Relaxed structures: Cmcm HfSi2(010) on Fm-3m TiN(100)

5 cells of HfSi2(010) on 8 of TiN(100), with [201] along [001]; the film is strained by +4.0% and +3.7% in the plane and −2.7% along its normal. The learned potential PET-MAD placed the film on the substrate, for up to three pairs of terminations. DFT then relaxed up to 6 Å on each side of the interface, with the rest of the substrate held and the rest of the film rigid, and the same atoms of each slab alone.

The interface (20 Hf, 48 N, 40 Si and 48 Ti atoms), relaxed in r2SCAN+rVV10:
156
Lattice="5.9858 5.9858 0 -5.9858 5.9858 0 0 0 38.4" pbc="T T F"
N -2.991 2.993 6.797
N 0.001 2.993 6.797
N -5.984 5.985 6.797
N -2.992 5.985 6.797
N 0.001 5.985 6.797
N 2.994 5.985 6.797
N -2.992 8.978 6.797
N 0.001 8.978 6.797
Ti -1.496 4.487 6.98
Ti 1.496 4.487 6.98
Ti -4.489 7.48 6.98
Ti -1.496 7.48 6.98
Ti 1.496 7.48 6.98
Ti 4.489 7.48 6.98
Ti -1.496 10.473 6.98
Ti 1.496 10.473 6.98
Ti -0.002 2.991 8.981
Ti 2.991 2.991 8.981
N -1.497 4.488 8.96
N 1.496 4.488 8.96
Ti -2.995 5.984 8.981
Ti -0.002 5.984 8.981
Ti 2.991 5.984 8.981
Ti 5.984 5.984 8.981
N -4.49 7.481 8.96
N -1.497 7.481 8.96
N 1.496 7.481 8.96
N 4.489 7.481 8.96
Ti -0.002 8.977 8.981
Ti 2.991 8.977 8.981
N -1.497 10.473 8.96
N 1.496 10.473 8.96
Ti 1.494 1.496 11.061
N -0.001 2.992 11.09
N 2.992 2.992 11.09
Ti -1.499 4.489 11.061
Ti 1.494 4.489 11.061
Ti 4.487 4.489 11.061
N -2.993 5.984 11.09
N -0.001 5.984 11.09
N 2.992 5.984 11.09
N 5.985 5.984 11.09
Ti -1.499 7.482 11.061
Ti 1.494 7.482 11.061
Ti 4.487 7.482 11.061
N -0.001 8.977 11.09
N 2.992 8.977 11.09
Ti 1.494 10.475 11.061
Ti 0.022 0.05 13.19
N 1.495 1.495 13.165
Ti 0.014 2.988 13.212
N -4.486 4.498 13.179
N -1.498 4.489 13.22
N 1.49 4.479 13.179
N 4.488 4.489 13.151
Ti -3.01 5.989 13.212
Ti 0 5.995 13.21
Ti 2.94 6.005 13.191
N -1.488 7.477 13.179
N 1.495 7.481 13.166
N 4.478 7.486 13.179
Ti -3.018 8.927 13.19
Ti 0.049 8.957 13.19
Ti 2.99 8.967 13.209
Ti 4.488 4.488 15.215
Ti 1.494 1.496 15.277
Ti 1.483 4.441 15.305
Ti -4.479 4.536 15.306
N 2.981 5.975 15.26
N 5.973 5.995 15.26
Ti -1.448 7.469 15.304
Ti 1.495 7.482 15.278
Ti 4.438 7.495 15.306
N -2.984 8.968 15.26
N 0.009 8.988 15.26
N -2.997 3.019 15.365
N -0.03 2.991 15.361
Ti -1.498 4.488 15.408
N -2.967 5.986 15.361
N 0 5.958 15.364
N 4.488 4.488 17.238
Ti -0.104 0.113 17.273
Ti 2.88 5.89 17.274
Ti -2.892 8.864 17.272
Ti 0.109 9.072 17.274
N 1.495 1.496 17.445
N 1.494 7.481 17.434
Ti -0.02 2.951 17.466
N 1.534 4.365 17.502
N -4.53 4.611 17.502
Ti -2.975 6.027 17.468
Ti 0.044 5.971 17.48
N 4.366 7.436 17.499
N -1.376 7.526 17.498
Ti 2.945 8.991 17.483
N -1.498 4.488 17.584
Si -1.497 10.473 19.117
Hf 1.985 3.558 19.729
Hf -4.978 5.414 19.727
Hf -1.496 4.487 19.827
Hf 3.573 6.952 19.756
Hf -0.579 8.007 19.755
Si -0.17 2.091 20.344
Si -2.823 6.882 20.344
Si 0.897 5.835 20.38
Si 2.097 9.124 20.381
Si 2.819 5.133 21.754
Si 0.176 9.826 21.753
Si -2.043 2.694 21.914
Si -0.948 6.28 21.914
Si -4.489 7.479 21.957
Hf 0.342 3.921 22.598
Hf -3.333 5.052 22.598
Hf 5.122 6.288 22.635
Hf 1.497 7.479 22.611
Hf -2.127 8.671 22.635
Si -0.299 2.093 24.687
Si 2.097 3.289 24.672
Si -1.495 4.486 24.672
Si -5.086 5.683 24.672
Si 0.899 5.684 24.687
Si -2.693 6.881 24.687
Si 3.294 6.88 24.672
Si -0.298 8.078 24.672
Si 2.096 9.276 24.687
Si -1.496 10.473 24.687
Hf -2.097 2.691 26.747
Hf 2.692 5.085 26.747
Hf -0.9 6.282 26.747
Hf -4.491 7.479 26.747
Hf 0.297 9.873 26.747
Si 0.298 3.888 27.458
Si -3.293 5.085 27.458
Si 5.087 6.282 27.458
Si 1.496 7.479 27.458
Si -2.096 8.676 27.458
Si 2.093 3.289 29.02
Si -1.499 4.486 29.02
Si -5.09 5.683 29.02
Si 3.29 6.88 29.02
Si -0.302 8.078 29.02
Hf -0.303 2.091 29.599
Hf 4.486 4.485 29.599
Hf 0.894 5.683 29.599
Hf -2.697 6.88 29.599
Hf 2.091 9.274 29.599
Si 1.491 1.497 31.691
Si -2.1 2.694 31.691
Si 0.308 3.885 31.698
Si -3.283 5.083 31.698
Si 2.688 5.088 31.691
Si -0.903 6.285 31.691
Si 5.097 6.28 31.698
Si 1.505 7.477 31.698
Si -2.086 8.674 31.698
Si 0.294 9.877 31.691

The strained slab of Cmcm HfSi2(010) alone (20 Hf and 40 Si atoms), relaxed in r2SCAN+rVV10:
60
Lattice="5.9858 5.9858 0 -5.9858 5.9858 0 0 0 25.6" pbc="T T F"
Hf 2.101 3.285 6.874
Hf -1.491 4.483 6.874
Hf -5.082 5.68 6.874
Hf 3.298 6.877 6.874
Hf -0.294 8.074 6.874
Si -0.294 2.088 6.985
Si 0.903 5.68 6.985
Si -2.688 6.877 6.985
Si 2.1 9.271 6.985
Si -1.491 10.468 6.985
Si -2.089 2.687 8.833
Si 2.7 5.081 8.833
Si -0.892 6.279 8.833
Si -4.483 7.476 8.833
Si 0.305 9.87 8.833
Hf 0.306 3.884 9.594
Hf -3.286 5.082 9.594
Hf 5.094 6.279 9.594
Hf 1.503 7.476 9.594
Hf -2.089 8.673 9.594
Si 2.102 3.285 11.644
Si -1.489 4.483 11.644
Si -5.081 5.68 11.644
Si 3.299 6.877 11.644
Si -0.292 8.074 11.644
Si -0.293 2.089 11.66
Si 0.904 5.681 11.66
Si -2.687 6.878 11.66
Si 2.101 9.272 11.66
Si -1.49 10.47 11.66
Hf -2.091 2.687 13.72
Hf 2.697 5.081 13.72
Hf -0.894 6.279 13.72
Hf -4.486 7.476 13.72
Hf 0.303 9.87 13.72
Si 0.304 3.884 14.43
Si -3.288 5.081 14.43
Si 5.092 6.279 14.43
Si 1.501 7.476 14.43
Si -2.09 8.673 14.43
Si 2.098 3.285 15.992
Si -1.493 4.483 15.992
Si -5.085 5.68 15.992
Si 3.295 6.877 15.992
Si -0.296 8.074 15.992
Hf -0.297 2.088 16.572
Hf 0.9 5.679 16.572
Hf -2.692 6.876 16.572
Hf 2.097 9.271 16.572
Hf -1.495 10.468 16.572
Si -2.095 2.69 18.664
Si 0.314 3.882 18.67
Si -3.278 5.079 18.67
Si 2.694 5.085 18.664
Si -0.898 6.282 18.664
Si 5.102 6.276 18.67
Si -4.489 7.479 18.664
Si 1.511 7.474 18.67
Si -2.081 8.671 18.67
Si 0.299 9.873 18.664

The interface (20 Hf, 48 N, 40 Si and 48 Ti atoms), relaxed in r2SCAN+rVV10:
156
Lattice="5.9858 5.9858 0 -5.9858 5.9858 0 0 0 38.4" pbc="T T F"
N -2.991 2.993 6.7
N 0.001 2.993 6.7
N -5.984 5.985 6.7
N -2.992 5.985 6.7
N 0.001 5.985 6.7
N 2.994 5.985 6.7
N -2.992 8.978 6.7
N 0.001 8.978 6.7
Ti -1.496 4.487 6.883
Ti 1.496 4.487 6.883
Ti -4.489 7.48 6.883
Ti -1.496 7.48 6.883
Ti 1.496 7.48 6.883
Ti 4.489 7.48 6.883
Ti -1.496 10.473 6.883
Ti 1.496 10.473 6.883
Ti -0.002 2.991 8.884
Ti 2.991 2.991 8.884
N -1.497 4.488 8.864
N 1.496 4.488 8.864
Ti -2.995 5.984 8.884
Ti -0.002 5.984 8.884
Ti 2.991 5.984 8.884
Ti 5.984 5.984 8.884
N -4.49 7.481 8.864
N -1.497 7.481 8.864
N 1.496 7.481 8.864
N 4.489 7.481 8.864
Ti -0.002 8.977 8.884
Ti 2.991 8.977 8.884
N -1.497 10.473 8.864
N 1.496 10.473 8.864
Ti 1.494 1.496 10.964
N -0.001 2.992 10.993
N 2.992 2.992 10.993
Ti -1.499 4.489 10.964
Ti 1.494 4.489 10.964
Ti 4.487 4.489 10.964
N -2.993 5.984 10.993
N -0.001 5.984 10.993
N 2.992 5.984 10.993
N 5.985 5.984 10.993
Ti -1.499 7.482 10.964
Ti 1.494 7.482 10.964
Ti 4.487 7.482 10.964
N -0.001 8.977 10.993
N 2.992 8.977 10.993
Ti 1.494 10.475 10.964
Ti 0.014 0.036 13.094
N 1.495 1.495 13.06
Ti -2.979 2.988 13.106
Ti -0.006 3 13.102
N -4.487 4.49 13.09
N -1.497 4.487 13.124
N 1.493 4.485 13.097
N 4.486 4.487 13.073
Ti -2.988 5.974 13.111
Ti -0.009 5.979 13.11
Ti 2.957 6.008 13.1
N -1.495 7.477 13.081
N 1.495 7.483 13.066
N 4.487 7.482 13.096
Ti -3.02 8.947 13.094
Ti 0.029 8.949 13.097
Ti 1.492 1.501 15.155
Ti -4.492 4.503 15.247
Ti 1.497 4.455 15.235
Ti 4.471 4.481 15.161
N -2.976 5.985 15.232
N 2.981 5.973 15.203
N 5.974 5.985 15.19
Ti -1.478 7.483 15.205
Ti 1.503 7.47 15.165
N -2.988 8.962 15.214
N 0.009 8.984 15.207
N -2.994 3.01 15.262
N -0.024 2.993 15.285
Ti -1.483 4.479 15.282
N 0 5.958 15.28
Ti 4.462 7.485 15.253
Ti -0.018 0.117 17.221
N 1.472 1.487 17.193
N 1.501 7.494 17.222
Ti 0.094 8.957 17.247
N -1.518 10.452 17.155
Ti 2.848 5.933 17.263
Ti -2.968 5.979 17.336
Ti -2.972 8.832 17.284
Ti -2.99 3.013 17.404
N 1.533 4.388 17.434
N -4.532 4.559 17.385
Ti 0 6.004 17.418
N 4.419 7.447 17.393
N -1.411 7.508 17.371
Ti 0.022 2.999 17.488
N -1.493 4.502 17.509
Si 4.484 4.498 18.968
Hf -4.935 4.977 19.602
Hf 4.08 7.037 19.596
Si 1.278 6.477 19.835
Si -3.187 6.941 19.78
Si 0.573 1.732 19.886
Hf 2.012 3.939 19.87
Hf -1.559 4.653 19.875
Hf -0.821 8.118 19.984
Si 2.154 8.697 19.983
Si -2.196 2.915 21.939
Si 0.155 4.241 22.002
Si -3.433 5.227 21.963
Si 2.546 5.504 21.992
Si 5.026 6.521 22.017
Si -2.341 9.015 22.027
Si 0.056 10.054 22.012
Si 1.328 2.062 22.123
Si -1.185 6.458 22.078
Si 1.047 7.718 22.104
Hf -0.509 2.347 24.099
Hf 4.28 4.741 24.099
Hf 0.688 5.938 24.099
Hf -2.903 7.135 24.099
Hf 1.885 9.53 24.099
Si 1.886 3.544 24.81
Si -1.705 4.741 24.81
Si -5.297 5.938 24.81
Si 3.083 7.135 24.81
Si -0.508 8.332 24.81
Si 0.091 4.144 26.326
Si -3.5 5.341 26.326
Si 4.88 6.538 26.326
Si 1.289 7.735 26.326
Si -2.303 8.932 26.326
Hf 1.288 1.749 27.038
Hf -2.303 2.946 27.038
Hf 2.485 5.341 27.038
Hf -1.106 6.538 27.038
Hf 0.091 10.129 27.038
Si -0.506 2.35 29.127
Si 1.885 3.549 29.133
Si -1.706 4.746 29.133
Si 4.283 4.745 29.127
Si -5.298 5.943 29.133
Si 0.691 5.942 29.127
Si -2.9 7.139 29.127
Si 3.082 7.14 29.133
Si -0.509 8.337 29.133
Si 1.888 9.533 29.127
Hf 0.089 4.142 31.172
Hf -3.503 5.339 31.172
Hf 4.878 6.536 31.172
Hf 1.286 7.733 31.172
Hf -2.305 8.93 31.172
Si 1.288 1.748 31.777
Si -2.304 2.945 31.777
Si 2.485 5.339 31.777
Si -1.107 6.536 31.777
Si 0.09 10.128 31.777

The strained slab of Cmcm HfSi2(010) alone (20 Hf and 40 Si atoms), relaxed in r2SCAN+rVV10:
60
Lattice="5.9858 5.9858 0 -5.9858 5.9858 0 0 0 25.6" pbc="T T F"
Si -0.468 2.29 6.737
Si 4.321 4.684 6.737
Si 0.729 5.882 6.737
Si -2.862 7.079 6.737
Si 1.926 9.473 6.737
Hf 1.926 3.487 7.214
Hf -1.665 4.684 7.214
Hf -5.257 5.882 7.214
Hf 3.123 7.079 7.214
Hf -0.468 8.276 7.214
Si 0.131 4.086 9.25
Si -3.461 5.284 9.25
Si 4.919 6.481 9.25
Si 1.328 7.678 9.25
Si -2.264 8.875 9.25
Si 1.328 1.692 9.262
Si -2.264 2.889 9.262
Si 2.525 5.283 9.262
Si -1.066 6.48 9.262
Si 0.131 10.072 9.262
Hf -0.468 2.29 11.331
Hf 4.321 4.685 11.331
Hf 0.729 5.882 11.331
Hf -2.862 7.079 11.331
Hf 1.926 9.473 11.331
Si 1.927 3.487 12.041
Si -1.664 4.685 12.041
Si -5.256 5.882 12.041
Si 3.124 7.079 12.041
Si -0.467 8.276 12.041
Si 0.132 4.087 13.557
Si -3.459 5.285 13.557
Si 4.921 6.482 13.557
Si 1.329 7.679 13.557
Si -2.262 8.876 13.557
Hf 1.329 1.693 14.27
Hf -2.263 2.89 14.27
Hf 2.526 5.284 14.27
Hf -1.066 6.482 14.27
Hf 0.132 10.073 14.27
Si -0.465 2.294 16.359
Si 1.926 3.492 16.364
Si -1.665 4.689 16.364
Si 4.323 4.688 16.359
Si -5.257 5.886 16.364
Si 0.732 5.885 16.359
Si -2.86 7.083 16.359
Si 3.123 7.084 16.364
Si -0.468 8.281 16.364
Si 1.929 9.477 16.359
Hf 0.13 4.085 18.403
Hf -3.462 5.282 18.403
Hf 4.918 6.48 18.403
Hf 1.327 7.677 18.403
Hf -2.265 8.874 18.403
Si 1.328 1.691 19.008
Si -2.263 2.889 19.008
Si 2.525 5.283 19.008
Si -1.066 6.48 19.008
Si 0.131 10.072 19.008

The interface (20 Hf, 48 N, 40 Si and 48 Ti atoms), relaxed in r2SCAN+rVV10:
156
Lattice="5.9858 5.9858 0 -5.9858 5.9858 0 0 0 38.4" pbc="T T F"
N -2.991 2.993 6.782
N 0.001 2.993 6.782
N -5.984 5.985 6.782
N -2.992 5.985 6.782
N 0.001 5.985 6.782
N 2.994 5.985 6.782
N -2.992 8.978 6.782
N 0.001 8.978 6.782
Ti -1.496 4.487 6.964
Ti 1.496 4.487 6.964
Ti -4.489 7.48 6.964
Ti -1.496 7.48 6.964
Ti 1.496 7.48 6.964
Ti 4.489 7.48 6.964
Ti -1.496 10.473 6.964
Ti 1.496 10.473 6.964
N -1.497 4.488 8.945
N 1.496 4.488 8.945
N -4.49 7.481 8.945
N -1.497 7.481 8.945
N 1.496 7.481 8.945
N 4.489 7.481 8.945
N -1.497 10.473 8.945
N 1.496 10.473 8.945
Ti -0.002 2.991 8.965
Ti 2.991 2.991 8.965
Ti -2.995 5.984 8.965
Ti -0.002 5.984 8.965
Ti 2.991 5.984 8.965
Ti 5.984 5.984 8.965
Ti -0.002 8.977 8.965
Ti 2.991 8.977 8.965
Ti 1.494 1.496 11.046
Ti -1.499 4.489 11.046
Ti 1.494 4.489 11.046
Ti 4.487 4.489 11.046
Ti -1.499 7.482 11.046
Ti 1.494 7.482 11.046
Ti 4.487 7.482 11.046
Ti 1.494 10.475 11.046
N -0.001 2.992 11.075
N 2.992 2.992 11.075
N -2.993 5.984 11.075
N -0.001 5.984 11.075
N 2.992 5.984 11.075
N 5.985 5.984 11.075
N -0.001 8.977 11.075
N 2.992 8.977 11.075
N -1.498 4.489 13.145
N 1.495 1.496 13.18
Ti 0 2.986 13.2
Ti 2.983 2.992 13.191
N 1.498 4.492 13.159
N 4.487 4.489 13.161
Ti -5.98 5.986 13.191
Ti -2.996 5.991 13.199
Ti 0 5.986 13.197
Ti 2.995 5.993 13.185
N -1.502 7.485 13.161
N 1.495 7.482 13.178
N 4.491 7.479 13.16
Ti -0.006 8.97 13.187
Ti 2.989 8.976 13.197
N 1.491 10.471 13.159
Ti 1.495 1.496 15.273
N 0.011 2.993 15.332
Ti -1.498 4.488 15.274
Ti 1.522 4.506 15.3
Ti 4.486 4.489 15.302
N -3.007 5.984 15.331
N -0.001 5.997 15.334
Ti -1.506 7.507 15.301
Ti 1.495 7.481 15.263
Ti 4.495 7.455 15.3
N 2.99 8.966 15.334
Ti 1.468 10.457 15.299
N 2.98 2.99 15.355
N -5.977 5.986 15.355
N 2.988 5.998 15.354
N 0 8.965 15.354
N -1.47 1.507 17.304
N -1.498 4.488 17.323
N 1.488 4.52 17.303
N -1.527 7.47 17.305
N 1.5 10.444 17.302
Ti -2.933 3.033 17.446
Ti -0.039 3.052 17.434
N 4.487 4.488 17.36
Ti -2.958 5.924 17.434
Ti -0.063 5.944 17.445
Ti 3.007 3.062 17.567
Ti 3.061 5.973 17.589
Ti -0.068 8.991 17.574
Ti -0.019 11.902 17.563
N 1.495 1.495 17.73
N 1.494 7.481 17.756
Si -4.494 7.474 19.627
Si 1.495 7.475 19.645
Si 0.26 3.849 19.948
Si -3.259 5.119 19.947
Si -2.142 2.73 19.955
Si 2.712 4.965 19.968
Si -0.855 6.235 19.956
Si 4.976 6.257 19.956
Si -1.989 8.694 19.957
Si 0.271 9.985 19.966
Hf -0.336 2.076 21.967
Hf 0.914 5.642 21.979
Hf -2.663 6.89 21.968
Hf 2.071 9.308 21.975
Hf -1.499 10.469 22.015
Si 2.08 3.253 22.652
Si -1.5 4.482 22.677
Si -5.079 5.712 22.651
Si 3.271 6.891 22.662
Si -0.285 8.06 22.662
Si 0.3 3.872 24.219
Si -3.3 5.093 24.219
Si 5.085 6.288 24.218
Si 1.493 7.476 24.239
Si -2.099 8.663 24.219
Hf -2.099 2.687 24.894
Hf 2.69 5.082 24.894
Hf -0.902 6.279 24.894
Hf -4.493 7.476 24.894
Hf 0.296 9.87 24.894
Si -0.301 2.087 26.953
Si 2.093 3.285 26.968
Si -1.499 4.483 26.968
Si -5.09 5.68 26.968
Si 0.896 5.679 26.953
Si -2.695 6.876 26.953
Si 3.29 6.877 26.968
Si -0.302 8.074 26.968
Si 2.094 9.27 26.953
Si -1.498 10.467 26.953
Hf 0.294 3.88 29.005
Hf -3.297 5.077 29.005
Hf 5.083 6.274 29.005
Hf 1.491 7.472 29.005
Hf -2.1 8.669 29.005
Si -2.099 2.683 29.747
Si 2.69 5.077 29.747
Si -0.902 6.274 29.747
Si -4.493 7.471 29.747
Si 0.295 9.865 29.747
Si -0.306 2.086 31.53
Si 0.891 5.678 31.53
Si -2.7 6.875 31.53
Si 2.088 9.269 31.53
Si -1.503 10.466 31.53
Hf 2.089 3.284 31.682
Hf -1.503 4.481 31.682
Hf -5.094 5.678 31.682
Hf 3.286 6.875 31.682
Hf -0.306 8.073 31.682

The strained slab of Cmcm HfSi2(010) alone (20 Hf and 40 Si atoms), relaxed in r2SCAN+rVV10:
60
Lattice="5.9858 5.9858 0 -5.9858 5.9858 0 0 0 25.6" pbc="T T F"
Si 5.346 6.598 6.747
Si -3.129 4.632 6.843
Si 2.448 5.295 6.825
Si -2.211 8.281 6.77
Si 1.433 1.786 6.931
Si 0.419 4.083 6.918
Si -1.13 6.114 6.9
Si 0.634 9.719 6.865
Si -2.17 2.481 7.006
Si 1.553 7.507 7.003
Hf -1.466 10.476 8.62
Hf -0.297 2.147 9.048
Hf -2.749 6.817 9.034
Hf 0.813 5.72 9.079
Hf 2.101 9.246 9.166
Si 2.11 3.316 9.506
Si 3.279 6.837 9.522
Si -5.122 5.673 9.58
Si -0.33 8.11 9.617
Si -1.519 4.483 9.654
Si 5.056 6.255 11.138
Si -2.115 8.705 11.142
Si 0.315 3.875 11.187
Si -3.298 5.098 11.216
Si 1.505 7.456 11.201
Hf -2.097 2.686 11.88
Hf 2.691 5.081 11.88
Hf -0.9 6.278 11.88
Hf -4.492 7.475 11.88
Hf 0.297 9.869 11.88
Si -0.299 2.087 13.938
Si 0.898 5.678 13.938
Si -2.694 6.875 13.938
Si 2.095 9.27 13.938
Si -1.497 10.467 13.938
Si 2.094 3.285 13.954
Si -1.497 4.482 13.954
Si -5.089 5.679 13.954
Si 3.291 6.876 13.954
Si -0.3 8.073 13.954
Hf 0.295 3.879 15.991
Hf -3.296 5.077 15.991
Hf 5.084 6.274 15.991
Hf 1.493 7.471 15.991
Hf -2.099 8.668 15.991
Si -2.098 2.682 16.732
Si 2.691 5.076 16.732
Si -0.901 6.273 16.732
Si -4.492 7.47 16.732
Si 0.297 9.865 16.732
Si -0.305 2.085 18.515
Si 0.893 5.677 18.515
Si -2.699 6.874 18.515
Si 2.09 9.268 18.515
Si -1.502 10.466 18.515
Hf 2.09 3.283 18.667
Hf -1.502 4.48 18.667
Hf -5.093 5.678 18.667
Hf 3.287 6.875 18.667
Hf -0.304 8.072 18.667
